Relaxed structures: Fm-3m MgO(100) on P-3m1 La2O2Se(0001)

5 cells of MgO(100) on 3 of La2O2Se(0001), with [001] along [11-20]; the film is strained by +1.2% and −2.6% in the plane and +0.7% along its normal. The learned potential PET-MAD placed the film on the substrate, for up to three pairs of terminations. DFT then relaxed up to 6 Å on each side of the interface, with the rest of the substrate held and the rest of the film rigid, and the same atoms of each slab alone.

The interface (18 La, 45 Mg, 63 O and 9 Se atoms), relaxed in r2SCAN+rVV10:
135
Lattice="4.074 0 0 -2.037 10.5846 0 0 0 53.76" pbc="T T F"
O -0.002 2.351 7.414
O 2.035 5.879 7.414
O -0.002 9.407 7.414
La 2.034 1.176 7.959
La -0.003 4.704 7.959
La 2.034 8.232 7.959
Se -0.001 0.003 10.039
Se 2.036 3.531 10.039
Se -0.001 7.059 10.039
La 0 2.352 12.112
La 2.037 5.88 12.112
La 0 9.409 12.112
O 2.037 1.176 12.743
O 0 4.704 12.743
O 2.037 8.232 12.743
O 0 2.352 14.513
O 2.037 5.88 14.513
O 0 9.409 14.513
La 2.037 1.176 15.143
La 0 4.704 15.143
La 2.037 8.232 15.143
Se 0 0 17.204
Se 2.037 3.528 17.204
Se 0 7.056 17.204
La 0 2.352 19.265
La 2.037 5.88 19.265
La 0 9.409 19.265
O 2.037 1.176 19.895
O 0 4.704 19.895
O 2.037 8.232 19.895
O 0 2.352 21.665
O 2.037 5.88 21.665
O 0 9.409 21.665
La 2.036 1.182 22.294
La -0.001 4.705 22.298
La 2.036 8.226 22.298
Se 2.037 3.544 24.346
Se 0 0.003 24.355
Se 0 7.029 24.368
La 0.002 2.331 26.429
La 2.038 5.831 26.412
La -0.001 9.415 26.404
O 2.039 8.239 26.834
O 2.038 1.29 27.03
O 0.002 4.629 27.035
Mg 2.04 1.824 29.151
O 0.003 1.911 29.191
Mg 0.004 4.217 29.191
O 2.041 4.17 29.331
O 0.004 10.257 29.362
O 0.004 6.254 29.527
Mg 2.041 10.304 29.517
Mg 2.041 6.24 29.677
Mg 0.004 8.245 29.667
O 2.041 8.266 29.677
O 2.041 1.921 31.459
Mg 0.004 1.973 31.459
O 0.004 4.042 31.533
Mg 2.041 4.01 31.481
Mg 0.004 10.43 31.599
O 2.041 10.441 31.571
Mg 0.004 6.13 31.657
O 2.041 6.148 31.668
O 0.004 8.299 31.696
Mg 2.041 8.297 31.696
O 0.004 1.939 33.672
Mg 2.041 1.948 33.678
Mg 0.004 4.028 33.682
O 2.041 4.029 33.687
Mg 2.041 6.138 33.73
O 0.004 6.153 33.729
Mg 0.004 8.291 33.742
O 2.041 8.299 33.742
O 0.004 10.427 33.7
Mg 2.041 10.437 33.708
Mg 0.004 1.935 35.819
O 2.041 1.935 35.819
O 0.004 4.052 35.819
Mg 2.041 4.052 35.819
Mg 0.004 6.169 35.819
O 2.042 6.169 35.819
O 0.004 8.286 35.819
Mg 2.042 8.286 35.819
Mg 0.004 10.402 35.819
O 2.041 10.402 35.819
O 0.004 1.935 37.926
Mg 2.041 1.935 37.926
Mg 0.004 4.052 37.926
O 2.041 4.052 37.926
O 0.004 6.169 37.926
Mg 2.042 6.169 37.926
Mg 0.004 8.286 37.926
O 2.042 8.286 37.926
O 0.004 10.402 37.926
Mg 2.041 10.402 37.926
Mg 0.004 1.935 40.033
O 2.041 1.935 40.033
O 0.004 4.052 40.033
Mg 2.041 4.052 40.033
Mg 0.004 6.169 40.033
O 2.042 6.169 40.033
O 0.004 8.286 40.033
Mg 2.042 8.286 40.033
Mg 0.004 10.402 40.033
O 2.041 10.402 40.033
O 0.003 1.933 42.124
Mg 2.041 1.933 42.143
Mg 0.004 4.05 42.143
O 2.04 4.05 42.124
O 0.003 6.167 42.124
Mg 2.041 6.167 42.143
Mg 0.004 8.284 42.143
O 2.04 8.284 42.124
O 0.003 10.401 42.124
Mg 2.041 10.401 42.143
Mg 0.003 1.933 44.245
O 2.039 1.932 44.226
O 0.002 4.049 44.226
Mg 2.04 4.05 44.245
Mg 0.003 6.167 44.245
O 2.039 6.166 44.226
O 0.002 8.283 44.226
Mg 2.04 8.284 44.245
Mg 0.003 10.401 44.245
O 2.039 10.4 44.226
Mg 2.04 1.931 46.342
Mg 0.003 4.048 46.342
Mg 2.04 6.165 46.342
Mg 0.003 8.282 46.342
Mg 2.04 10.399 46.342
O 0.003 1.931 46.357
O 2.04 4.048 46.357
O 0.003 6.165 46.357
O 2.04 8.282 46.357
O 0.003 10.399 46.357

The strained slab of Fm-3m MgO(100) alone (45 Mg and 45 O atoms), relaxed in r2SCAN+rVV10:
90
Lattice="4.074 0 0 -2.037 10.5846 0 0 0 30.24" pbc="T T F"
O 0.007 1.931 6.657
Mg 2.044 1.931 6.697
Mg 0.007 4.048 6.697
O 2.044 4.048 6.657
O 0.007 6.165 6.657
Mg 2.044 6.165 6.697
Mg 0.007 8.282 6.697
O 2.044 8.282 6.657
O 0.007 10.399 6.657
Mg 2.044 10.399 6.697
Mg 0.007 1.931 8.787
O 2.044 1.931 8.794
O 0.007 4.048 8.794
Mg 2.044 4.048 8.787
Mg 0.007 6.165 8.787
O 2.044 6.165 8.794
O 0.007 8.282 8.794
Mg 2.044 8.282 8.787
Mg 0.007 10.399 8.787
O 2.044 10.399 8.794
O 0.007 1.931 10.902
Mg 2.044 1.931 10.903
Mg 0.007 4.048 10.903
O 2.044 4.048 10.902
O 0.007 6.165 10.902
Mg 2.044 6.165 10.903
Mg 0.007 8.282 10.903
O 2.044 8.282 10.902
O 0.007 10.399 10.902
Mg 2.044 10.399 10.903
Mg 0.007 1.931 13.013
O 2.044 1.931 13.013
O 0.007 4.048 13.013
Mg 2.044 4.048 13.013
Mg 0.007 6.165 13.013
O 2.044 6.165 13.013
O 0.007 8.282 13.013
Mg 2.044 8.282 13.013
Mg 0.007 10.399 13.013
O 2.044 10.399 13.013
O 0.007 1.931 15.12
Mg 2.044 1.931 15.12
Mg 0.007 4.048 15.12
O 2.044 4.048 15.12
O 0.007 6.165 15.12
Mg 2.044 6.165 15.12
Mg 0.007 8.282 15.12
O 2.044 8.282 15.12
O 0.007 10.399 15.12
Mg 2.044 10.399 15.12
Mg 0.007 1.931 17.227
O 2.044 1.931 17.227
O 0.007 4.048 17.227
Mg 2.044 4.048 17.227
Mg 0.007 6.165 17.227
O 2.044 6.165 17.227
O 0.007 8.282 17.227
Mg 2.044 8.282 17.227
Mg 0.007 10.399 17.227
O 2.044 10.399 17.227
O 0.006 1.93 19.318
Mg 2.043 1.93 19.337
Mg 0.006 4.047 19.337
O 2.043 4.047 19.318
O 0.006 6.164 19.318
Mg 2.043 6.164 19.337
Mg 0.006 8.281 19.337
O 2.043 8.281 19.318
O 0.006 10.398 19.318
Mg 2.043 10.398 19.337
Mg 0.005 1.93 21.44
O 2.042 1.929 21.42
O 0.005 4.046 21.42
Mg 2.042 4.047 21.44
Mg 0.005 6.164 21.44
O 2.042 6.163 21.42
O 0.005 8.28 21.42
Mg 2.042 8.281 21.44
Mg 0.005 10.398 21.44
O 2.042 10.397 21.42
Mg 2.043 1.928 23.536
Mg 0.006 4.045 23.536
Mg 2.043 6.162 23.536
Mg 0.006 8.279 23.536
Mg 2.043 10.396 23.536
O 0.006 1.928 23.551
O 2.043 4.045 23.551
O 0.006 6.162 23.551
O 2.043 8.279 23.551
O 0.006 10.396 23.551
